Relaxed surfaces of PdBi3 (R-3m)

Miller indices refer to the conventional cell with roughly a = 4.5 Å, c = 38.5 Å. A slab's termination, or an adsorbate's site, needn't be the most stable one. Unless it was free, the lattice is the bulk crystal's, which may come from another functional.

A (0001) slab (6 Bi and 2 Pd atoms), relaxed in RPBE with the first 3 atoms held:
8
Lattice="4.3578 0 0 -2.1789 3.774 0 0 0 26.4382" pbc="T T F"
Bi 0 2.516 11.582
Pd 0 0 12.804
Bi 2.179 1.258 14.078
Bi 0 0 6.912
Bi 2.179 1.258 8.664
Bi 0 2.516 16.944
Pd 0 0 18.216
Bi 2.179 1.258 19.391

A (0001) slab with O added as an adsorbate (18 Bi, 1 O and 6 Pd atoms), relaxed in RPBE with the first 18 atoms held:
25
Lattice="0 7.548 0 -6.5367 3.774 0 0 0 26.4382" pbc="T T F"
Bi -2.179 1.258 5.797
Bi -4.358 5.032 5.797
Bi 0 5.032 5.797
Pd 0 0 6.972
Pd -2.179 3.774 6.972
Pd -4.358 7.548 6.972
Bi -4.358 2.516 8.244
Bi 0 2.516 8.244
Bi -2.179 6.29 8.244
Bi -2.179 1.258 11.11
Bi -4.358 5.032 11.11
Bi 0 5.032 11.11
Pd 0 0 12.385
Pd -2.179 3.774 12.385
Pd -4.358 7.548 12.385
Bi -4.358 2.516 13.606
Bi 0 2.516 13.606
Bi -2.179 6.29 13.606
Bi -6.491 8.797 16.424
Bi -2.148 8.771 16.424
Bi -4.293 4.994 17.074
Bi -0.188 7.406 18.342
Bi -4.329 7.782 18.342
Bi -1.398 3.323 18.57
O -3.224 4.377 18.822

A (0001) slab with O added as an adsorbate (18 Bi, 1 O and 6 Pd atoms), relaxed in RPBE with the first 15 atoms held:
25
Lattice="0 7.548 0 -6.5367 3.774 0 0 0 26.4382" pbc="T T F"
Bi 0 0 5.662
Bi -2.179 3.774 5.662
Bi -4.358 7.548 5.662
Bi -2.179 1.258 7.414
Bi -4.358 5.032 7.414
Bi 0 5.032 7.414
Bi -4.358 2.516 10.332
Bi 0 2.516 10.332
Bi -2.179 6.29 10.332
Pd 0 0 11.554
Pd -2.179 3.774 11.554
Pd -4.358 7.548 11.554
Bi -2.179 1.258 12.828
Bi -4.358 5.032 12.828
Bi 0 5.032 12.828
Bi -4.124 2.381 15.607
Bi 0 2.786 15.607
Bi -2.412 6.155 15.607
Pd 0 0 15.979
Pd -2.179 3.774 17.129
Pd -4.358 7.548 17.129
Bi -1.839 1.062 17.991
Bi -4.698 4.836 17.991
Bi 0 5.425 17.991
O 0 0 19.01

A (0001) slab with O added as an adsorbate (18 Bi, 1 O and 6 Pd atoms), relaxed in RPBE with the first 18 atoms held:
25
Lattice="0 7.548 0 -6.5367 3.774 0 0 0 26.4382" pbc="T T F"
Bi -2.179 1.258 5.797
Bi -4.358 5.032 5.797
Bi 0 5.032 5.797
Pd 0 0 6.972
Pd -2.179 3.774 6.972
Pd -4.358 7.548 6.972
Bi -4.358 2.516 8.244
Bi 0 2.516 8.244
Bi -2.179 6.29 8.244
Bi -2.179 1.258 11.11
Bi -4.358 5.032 11.11
Bi 0 5.032 11.11
Pd 0 0 12.385
Pd -2.179 3.774 12.385
Pd -4.358 7.548 12.385
Bi -4.358 2.516 13.606
Bi 0 2.516 13.606
Bi -2.179 6.29 13.606
Bi -4.354 4.979 16.269
Bi -0.044 5.062 16.269
Bi -2.303 8.734 16.288
Bi -0.043 0.303 18.197
Bi -1.938 3.586 18.197
Bi -4.672 7.367 18.187
O -0.05 2.487 18.922

A (0001) slab (18 Bi and 6 Pd atoms), relaxed in RPBE with the first 15 atoms held:
24
Lattice="0 7.548 0 -6.5367 3.774 0 0 0 26.4382" pbc="T T F"
Bi 0 0 5.662
Bi -2.179 3.774 5.662
Bi -4.358 7.548 5.662
Bi -2.179 1.258 7.414
Bi -4.358 5.032 7.414
Bi 0 5.032 7.414
Bi -4.358 2.516 10.332
Bi 0 2.516 10.332
Bi -2.179 6.29 10.332
Pd 0 0 11.554
Pd -2.179 3.774 11.554
Pd -4.358 7.548 11.554
Bi -2.179 1.258 12.828
Bi -4.358 5.032 12.828
Bi 0 5.032 12.828
Bi -4.367 2.521 15.63
Bi 0 2.505 15.63
Bi -2.17 6.295 15.63
Pd -2.179 3.774 16.937
Pd -4.358 7.548 16.937
Pd 0 0 16.955
Bi -2.182 1.26 18.108
Bi -4.355 5.034 18.108
Bi 0 5.029 18.108

A (0001) slab with OH added as an adsorbate (18 Bi, 1 H, 1 O and 6 Pd atoms), relaxed in RPBE with the first 18 atoms held:
26
Lattice="0 7.548 0 -6.5367 3.774 0 0 0 26.4382" pbc="T T F"
Bi -2.179 1.258 5.797
Bi -4.358 5.032 5.797
Bi 0 5.032 5.797
Pd 0 0 6.972
Pd -2.179 3.774 6.972
Pd -4.358 7.548 6.972
Bi -4.358 2.516 8.244
Bi 0 2.516 8.244
Bi -2.179 6.29 8.244
Bi -2.179 1.258 11.11
Bi -4.358 5.032 11.11
Bi 0 5.032 11.11
Pd 0 0 12.385
Pd -2.179 3.774 12.385
Pd -4.358 7.548 12.385
Bi -4.358 2.516 13.606
Bi 0 2.516 13.606
Bi -2.179 6.29 13.606
Bi -6.532 8.543 16.322
Bi -4.345 4.79 16.465
Bi -2.179 8.565 16.465
Bi -2.093 3.575 18.188
Bi -4.433 7.349 18.185
Bi -6.531 11.275 18.35
O -6.532 5.748 19.491
H -6.529 5.591 20.452

A (0001) slab with OH added as an adsorbate (18 Bi, 1 H, 1 O and 6 Pd atoms), relaxed in RPBE with the first 15 atoms held:
26
Lattice="0 7.548 0 -6.5367 3.774 0 0 0 26.4382" pbc="T T F"
Bi 0 0 5.662
Bi -2.179 3.774 5.662
Bi -4.358 7.548 5.662
Bi -2.179 1.258 7.414
Bi -4.358 5.032 7.414
Bi 0 5.032 7.414
Bi -4.358 2.516 10.332
Bi 0 2.516 10.332
Bi -2.179 6.29 10.332
Pd 0 0 11.554
Pd -2.179 3.774 11.554
Pd -4.358 7.548 11.554
Bi -2.179 1.258 12.828
Bi -4.358 5.032 12.828
Bi 0 5.032 12.828
Bi -2.194 3.951 15.435
Bi -6.389 11.222 15.435
Bi -4.467 7.484 15.472
Pd -2.156 1.271 16.276
Pd -4.344 4.987 16.904
Pd -0.034 5.067 16.9
Bi -0.197 2.405 17.944
Bi -2.219 6.49 17.937
Bi -4.207 9.929 17.936
O -1.195 1.837 19.844
H -0.668 2.15 20.601

A (0001) slab with OH added as an adsorbate (18 Bi, 1 H, 1 O and 6 Pd atoms), relaxed in RPBE with the first 15 atoms held:
26
Lattice="0 7.548 0 -6.5367 3.774 0 0 0 26.4382" pbc="T T F"
Bi 0 0 5.662
Bi -2.179 3.774 5.662
Bi -4.358 7.548 5.662
Bi -2.179 1.258 7.414
Bi -4.358 5.032 7.414
Bi 0 5.032 7.414
Bi -4.358 2.516 10.332
Bi 0 2.516 10.332
Bi -2.179 6.29 10.332
Pd 0 0 11.554
Pd -2.179 3.774 11.554
Pd -4.358 7.548 11.554
Bi -2.179 1.258 12.828
Bi -4.358 5.032 12.828
Bi 0 5.032 12.828
Bi -0.131 7.472 15.432
Bi -1.973 3.689 15.484
Bi -4.328 7.768 15.484
Pd -4.334 5.046 16.154
Pd -2.114 1.244 16.935
Pd -6.517 8.869 16.935
Bi -2.36 6.186 17.915
Bi -4.375 2.821 17.95
Bi -6.282 6.122 17.95
O -5.145 4.578 19.527
H -5.728 4.241 20.231
